Relaxed structures from a DFT study of Ti on Ga's site at the coherent twin boundary on (111) in GaAs (F-43m); a rotation twin

They can include metastable forms, forms that only their symmetry keeps from distorting, and reference structures, such as a clean host or a free molecule. Many lattices were held, and may come from another functional. Learned potentials proposed many of the starting structures, and made any amorphous part.

A periodic cell with the fault and a point defect at one site (120 As, 119 Ga and 1 Ti atoms, charge +1), relaxed in r2SCAN:
240
Lattice="12.0318 -6.9465 0 0 13.8931 0 0 0 32.7749" pbc="T T T"
As 6.016 -3.473 2.437
As 10.027 -3.473 2.436
As 0.001 0 2.437
As 4.012 0.001 2.437
As 8.022 0 2.437
As 2.007 3.474 2.436
As 6.017 3.474 2.436
As 10.027 3.473 2.436
As 0.001 6.946 2.437
As 4.012 6.947 2.437
As 8.022 6.947 2.436
As 2.006 10.42 2.436
Ga 8.022 -4.63 3.249
Ga 2.007 -1.157 3.247
Ga 6.017 -1.157 3.249
Ga 10.028 -1.157 3.25
Ga 0.001 2.317 3.247
Ga 4.012 2.316 3.249
Ga 8.022 2.316 3.249
Ga 2.006 5.789 3.249
Ga 6.017 5.789 3.249
Ga 10.027 5.789 3.247
Ga 0.001 9.262 3.249
Ga 4.012 9.263 3.25
As 8.02 -4.63 5.708
As 2.005 -1.157 5.707
As 6.016 -1.157 5.708
As 10.025 -1.157 5.708
As 0 2.317 5.707
As 4.012 2.317 5.708
As 8.021 2.316 5.708
As 2.006 5.789 5.708
As 6.015 5.79 5.708
As 10.026 5.789 5.707
As 0 9.261 5.708
As 4.01 9.262 5.708
Ga 10.026 -5.787 6.521
Ga 4.011 -2.315 6.523
Ga 8.021 -2.315 6.527
Ga 2.007 1.159 6.52
Ga 6.017 1.159 6.527
Ga 10.027 1.158 6.527
Ga 0 4.632 6.523
Ga 4.011 4.632 6.527
Ga 8.022 4.632 6.523
Ga 2.005 8.104 6.527
Ga 6.016 8.106 6.527
Ga 0 11.577 6.521
As 10.018 -5.784 8.999
As 4.014 -2.318 9.001
As 8.016 -2.314 9.002
As 12.03 -2.308 9.001
As 2.01 1.163 8.998
As 6.016 1.16 9.002
As 10.025 1.155 9.002
As 4.012 4.633 9.002
As 8.014 4.628 9.001
As 12.03 4.624 8.999
As 2.003 8.102 9.002
As 6.012 8.107 9.001
Ga 8.011 -4.626 9.819
Ga 12.03 -4.629 9.787
Ga 2.005 -1.158 9.786
Ga 6.014 -1.153 9.821
Ga 10.02 -1.159 9.821
Ga 4.016 2.32 9.819
Ga 8.023 2.313 9.821
Ga 12.03 2.307 9.819
Ga 2.007 5.787 9.821
Ga 6.013 5.794 9.821
Ga 10.023 5.788 9.787
Ga 4.005 9.259 9.821
As 8.01 -4.626 12.276
As 12.029 -4.608 12.274
As 2.022 -1.169 12.274
As 6.018 -1.159 12.278
As 10.023 -1.152 12.278
As 4.016 2.321 12.276
As 8.015 2.313 12.277
As 12.03 2.307 12.276
As 2.004 5.794 12.278
As 6.009 5.787 12.277
As 10.004 5.778 12.275
As 4.012 9.258 12.278
Ti 12.029 -6.946 13.096
Ga 6.007 -3.47 13.11
Ga 9.992 -3.454 13.116
Ga 4.039 0.018 13.117
Ga 8.019 0.001 13.111
Ga 12.029 -0.006 13.11
Ga 10.024 3.438 13.116
Ga 2.033 3.492 13.116
Ga 6.019 3.477 13.11
Ga 4.008 6.947 13.111
Ga 7.987 6.965 13.117
Ga 2.003 10.384 13.116
As 12.029 -6.947 15.573
As 10.023 -3.466 15.565
As 4.015 -0.003 15.565
As 8.019 0 15.561
As 12.03 0 15.561
As 2.004 3.48 15.565
As 6.013 3.473 15.561
As 10.018 3.468 15.565
As 4.008 6.946 15.561
As 8.011 6.943 15.565
As 2.009 10.415 15.565
As 6.014 10.419 15.561
Ga 8.012 -2.312 16.388
Ga 12.029 -2.311 16.389
Ga 10.024 1.149 16.388
Ga 2.032 1.174 16.395
Ga 6.019 1.161 16.388
Ga 4.014 4.634 16.388
Ga 8.014 4.627 16.389
Ga 12.029 4.596 16.395
Ga 2.003 8.096 16.388
Ga 6.006 8.107 16.388
Ga 9.993 8.121 16.395
Ga 4.012 11.574 16.389
As 8.02 -2.315 18.837
As 2.004 1.157 18.841
As 6.016 1.157 18.837
As 10.024 1.156 18.837
As -0.001 4.632 18.837
As 4.01 4.631 18.837
As 8.018 4.629 18.837
As 12.03 4.63 18.841
As 2.006 8.102 18.837
As 6.014 8.103 18.837
As 10.025 8.103 18.841
As 4.011 11.576 18.837
Ga 12.03 -4.628 19.657
Ga 6.014 -1.158 19.659
Ga 10.025 -1.159 19.658
Ga 4.015 2.318 19.657
Ga 8.02 2.314 19.658
Ga 2.004 5.787 19.658
Ga 6.014 5.788 19.658
Ga 10.021 5.785 19.657
Ga -0.001 9.254 19.656
Ga 4.009 9.261 19.659
Ga 8.014 9.264 19.657
Ga 2.008 12.732 19.657
As 8.023 -4.633 22.105
As 2.006 -1.159 22.105
As 6.017 -1.159 22.107
As 10.027 -1.159 22.107
As 0.001 2.314 22.105
As 4.01 2.314 22.106
As 8.021 2.314 22.106
As 2.006 5.788 22.107
As 6.016 5.787 22.106
As 10.027 5.788 22.105
As 0 9.262 22.105
As 4.012 9.261 22.107
Ga 6.016 -3.475 22.931
Ga 10.027 -3.474 22.931
Ga 0 -0.001 22.931
Ga 4.011 -0.002 22.931
Ga 8.022 -0.001 22.931
Ga 2.005 3.472 22.93
Ga 6.016 3.472 22.931
Ga 10.026 3.472 22.93
Ga 0 6.945 22.931
Ga 4.011 6.945 22.931
Ga 8.021 6.945 22.931
Ga 2.006 10.418 22.931
As 6.019 -3.474 25.396
As 10.029 -3.474 25.395
As 0.002 -0.001 25.396
As 4.013 -0.001 25.396
As 8.023 -0.001 25.396
As 2.007 3.472 25.395
As 6.017 3.472 25.396
As 10.028 3.473 25.395
As 0.002 6.946 25.396
As 4.013 6.946 25.396
As 8.023 6.946 25.395
As 2.007 10.419 25.395
Ga 8.024 -4.632 26.216
Ga 2.008 -1.158 26.216
Ga 6.018 -1.159 26.215
Ga 10.029 -1.158 26.215
Ga 0.002 2.315 26.215
Ga 4.013 2.315 26.216
Ga 8.023 2.315 26.215
Ga 2.007 5.788 26.215
Ga 6.018 5.788 26.215
Ga 10.029 5.788 26.216
Ga 0.002 9.262 26.216
Ga 4.013 9.262 26.215
As 8.023 -4.632 28.668
As 2.007 -1.158 28.668
As 6.018 -1.158 28.668
As 10.028 -1.158 28.667
As 0.002 2.315 28.668
As 4.012 2.315 28.668
As 8.023 2.315 28.667
As 2.007 5.788 28.667
As 6.018 5.788 28.667
As 10.028 5.788 28.668
As 0.002 9.262 28.668
As 4.012 9.262 28.667
Ga 10.029 -5.789 29.484
Ga 4.013 -2.316 29.484
Ga 8.023 -2.316 29.483
Ga 2.007 1.157 29.484
Ga 6.018 1.158 29.483
Ga 10.029 1.157 29.483
Ga 0.002 4.631 29.483
Ga 4.013 4.631 29.483
Ga 8.023 4.631 29.483
Ga 2.007 8.104 29.483
Ga 6.018 8.104 29.483
Ga 0.002 11.578 29.484
As 10.028 -5.789 31.939
As 4.012 -2.315 31.939
As 8.023 -2.315 31.939
As 2.007 1.158 31.939
As 6.017 1.158 31.939
As 10.028 1.158 31.939
As 0.001 4.631 31.939
As 4.012 4.631 31.939
As 8.023 4.631 31.939
As 2.007 8.104 31.939
As 6.017 8.104 31.939
As 0.001 11.578 31.939
Ga 6.018 -3.473 32.754
Ga 10.028 -3.473 32.753
Ga 0.002 0 32.754
Ga 4.012 0 32.754
Ga 8.023 0 32.754
Ga 2.007 3.474 32.754
Ga 6.018 3.473 32.754
Ga 10.028 3.473 32.753
Ga 0.002 6.947 32.754
Ga 4.012 6.947 32.754
Ga 8.023 6.947 32.753
Ga 2.007 10.42 32.754

A periodic cell with the fault and a point defect at one site (120 As, 119 Ga and 1 Ti atoms, charge +1), relaxed in r2SCAN:
240
Lattice="12.0318 -6.9465 0 0 13.8931 0 0 0 32.7749" pbc="T T T"
Ga 6.022 -3.477 -0.003
Ga 10.027 -3.439 0.002
Ga 4.041 -0.018 0.003
Ga 8.022 -0.001 -0.003
Ga 2.006 3.508 0.003
Ga 6.01 3.469 -0.002
Ga 9.996 3.455 0.003
Ga 4.011 6.946 -0.003
Ga 7.991 6.928 0.002
Ga 0.001 6.952 -0.002
Ga 2.036 10.401 0.002
As 6.017 -3.475 2.448
As 8.022 -0.002 2.447
As 6.017 3.472 2.448
As 0.001 6.945 2.448
As 4.012 6.945 2.447
As 10.021 -3.47 2.451
As 0.001 -0.001 2.463
As 4.019 0.002 2.451
As 2.013 3.477 2.451
As 10.027 3.464 2.451
As 8.015 6.948 2.451
As 2.008 10.411 2.451
Ga 8.018 -4.63 3.274
Ga 2.037 -1.176 3.282
Ga 6.024 -1.163 3.274
Ga 10.028 -1.152 3.274
Ga 0.001 2.35 3.282
Ga 4.017 2.317 3.275
Ga 8.017 2.31 3.274
Ga 2.007 5.795 3.274
Ga 6.011 5.784 3.274
Ga 9.998 5.77 3.283
Ga 0.002 9.256 3.275
Ga 4.018 9.257 3.274
As 8.022 -4.631 5.721
As 2.008 -1.159 5.726
As 6.019 -1.159 5.721
As 10.027 -1.158 5.721
As 0.002 2.315 5.726
As 4.014 2.315 5.721
As 8.023 2.312 5.721
As 2.009 5.788 5.721
As 6.017 5.788 5.721
As 10.028 5.787 5.726
As 0.002 9.259 5.721
As 4.013 9.259 5.721
Ga 10.025 -5.788 6.547
Ga 4.019 -2.32 6.547
Ga 8.024 -2.317 6.549
Ga 2.012 1.159 6.547
Ga 6.018 1.156 6.549
Ga 10.029 1.157 6.549
Ga 0.002 4.637 6.547
Ga 4.013 4.63 6.549
Ga 8.018 4.626 6.547
Ga 2.008 8.103 6.549
Ga 6.018 8.103 6.549
Ga 0.002 11.572 6.547
As 10.028 -5.79 9.01
As 4.012 -2.316 9.01
As 8.023 -2.317 9.012
As 2.007 1.156 9.01
As 6.018 1.157 9.011
As 10.028 1.156 9.012
As 0.002 4.63 9.01
As 4.012 4.63 9.011
As 8.023 4.63 9.011
As 2.007 8.103 9.012
As 6.018 8.103 9.011
As 0.002 11.577 9.01
Ga 8.022 -4.632 9.832
Ga 2.007 -1.159 9.832
Ga 6.017 -1.159 9.832
Ga 10.028 -1.159 9.832
Ga 0.001 2.314 9.832
Ga 4.012 2.314 9.832
Ga 8.023 2.314 9.832
Ga 2.007 5.788 9.832
Ga 6.017 5.788 9.832
Ga 10.028 5.787 9.832
Ga 0.001 9.26 9.832
Ga 4.012 9.261 9.832
As 8.023 -4.631 12.282
As 2.007 -1.158 12.282
As 6.017 -1.158 12.282
As 10.028 -1.158 12.282
As 0.002 2.315 12.282
As 4.012 2.315 12.282
As 8.023 2.316 12.282
As 2.007 5.789 12.282
As 6.018 5.789 12.282
As 10.028 5.789 12.282
As 0.002 9.262 12.282
As 4.012 9.262 12.283
Ga 6.017 -3.473 13.1
Ga 10.028 -3.473 13.099
Ga 0.001 0 13.1
Ga 4.012 0 13.099
Ga 8.022 0 13.099
Ga 2.006 3.473 13.099
Ga 6.017 3.473 13.1
Ga 10.028 3.473 13.099
Ga 0.001 6.947 13.1
Ga 4.012 6.946 13.099
Ga 8.022 6.946 13.099
Ga 2.006 10.42 13.099
As 6.016 -3.472 15.554
As 10.027 -3.472 15.553
As 0 0.001 15.553
As 4.011 0.001 15.553
As 8.022 0.001 15.553
As 2.005 3.474 15.553
As 6.016 3.474 15.553
As 10.027 3.474 15.553
As 0 6.948 15.554
As 4.011 6.947 15.553
As 8.022 6.948 15.553
As 2.006 10.421 15.553
Ga 10.027 -5.788 16.369
Ga 4.011 -2.315 16.369
Ga 8.021 -2.315 16.369
Ga 2.005 1.159 16.369
Ga 6.016 1.158 16.369
Ga 10.026 1.159 16.369
Ga 0 4.632 16.369
Ga 4.01 4.632 16.369
Ga 8.021 4.632 16.369
Ga 2.005 8.105 16.369
Ga 6.016 8.105 16.369
Ga 0 11.579 16.369
As 10.025 -5.787 18.825
As 4.01 -2.314 18.825
As 8.02 -2.314 18.825
As 2.004 1.159 18.825
As 6.015 1.159 18.825
As 10.025 1.159 18.825
As -0.001 4.632 18.825
As 4.009 4.633 18.825
As 8.02 4.632 18.825
As 2.005 8.106 18.825
As 6.015 8.105 18.825
As -0.001 11.579 18.825
Ga 8.02 -4.63 19.639
Ga 12.03 -4.63 19.639
Ga 2.004 -1.156 19.639
Ga 6.015 -1.157 19.639
Ga 10.025 -1.156 19.639
Ga 4.009 2.317 19.639
Ga 8.019 2.317 19.639
Ga 12.03 2.317 19.639
Ga 2.004 5.79 19.639
Ga 6.014 5.79 19.639
Ga 10.025 5.79 19.639
Ga 4.01 9.263 19.639
As 8.019 -4.629 22.095
As 12.03 -4.629 22.096
As 2.004 -1.156 22.096
As 6.014 -1.156 22.096
As 10.025 -1.156 22.096
As 4.009 2.317 22.096
As 8.019 2.317 22.096
As 12.03 2.317 22.096
As 2.003 5.791 22.096
As 6.014 5.79 22.096
As 10.024 5.79 22.096
As 4.009 9.264 22.096
Ga 12.029 -6.945 22.913
Ga 6.014 -3.472 22.915
Ga 10.024 -3.472 22.914
Ga 4.009 0.002 22.914
Ga 8.019 0.001 22.915
Ga 12.03 0.002 22.915
Ga 2.003 3.475 22.914
Ga 6.013 3.475 22.915
Ga 10.024 3.474 22.914
Ga 4.008 6.948 22.915
Ga 8.019 6.948 22.914
Ga 2.003 10.421 22.914
As 12.03 -6.945 25.387
As 6.015 -3.472 25.389
As 10.025 -3.47 25.388
As 4.011 0.001 25.388
As 8.02 0.001 25.388
As 12.03 0.001 25.389
As 2.004 3.476 25.388
As 6.015 3.475 25.389
As 10.024 3.473 25.388
As 4.009 6.948 25.388
As 8.018 6.947 25.388
As 2.005 10.42 25.388
Ga 8.021 -4.63 26.199
Ga 2.005 -1.157 26.196
Ga 6.017 -1.157 26.204
Ga 10.025 -1.155 26.204
Ga -0.001 2.318 26.196
Ga 4.009 2.316 26.199
Ga 8.019 2.316 26.204
Ga 2.005 5.792 26.204
Ga 6.013 5.79 26.204
Ga 10.025 5.79 26.196
Ga -0.001 9.265 26.199
Ga 4.011 9.262 26.204
As 8.014 -4.628 28.662
As 2.012 -1.162 28.659
As 6.018 -1.159 28.663
As 10.026 -1.155 28.663
As -0.001 2.324 28.659
As 4.015 2.319 28.661
As 8.018 2.314 28.663
As 2.004 5.792 28.663
As 6.012 5.787 28.663
As 10.018 5.785 28.659
As -0.001 9.255 28.662
As 4.012 9.261 28.663
Ga 10.024 -5.788 29.445
Ga 2.006 1.159 29.445
Ga 0 11.576 29.444
Ga 4.018 -2.32 29.477
Ga 8.024 -2.312 29.48
Ga 6.016 1.153 29.48
Ga 10.022 1.16 29.48
Ga -0.001 4.64 29.477
Ga 4.007 4.634 29.48
Ga 8.013 4.627 29.477
Ga 2.009 8.106 29.48
Ga 6.015 8.1 29.48
As 10.009 -5.78 31.935
As 4.019 -2.321 31.937
As 8.018 -2.313 31.938
As 2.023 1.168 31.935
As 6.02 1.158 31.938
As 10.026 1.152 31.939
As 0 4.639 31.936
As 4.014 4.633 31.938
As 8.013 4.625 31.936
As 2.007 8.099 31.939
As 6.012 8.105 31.939
As 0 11.557 31.935
Ti 0 -0.001 32.762
